Relaxed crystal structures

Al4C3 (R-3m), relaxed in PBE0:
{"group": "R-3m", "cell": {"a": 3.331, "c": 24.925}, "sites": [["Al", "6c", 0, 0, 0.1301], ["Al", "6c", 0, 0, 0.2935], ["C", "3a", 0, 0, 0], ["C", "6c", 0, 0, 0.2168]]}
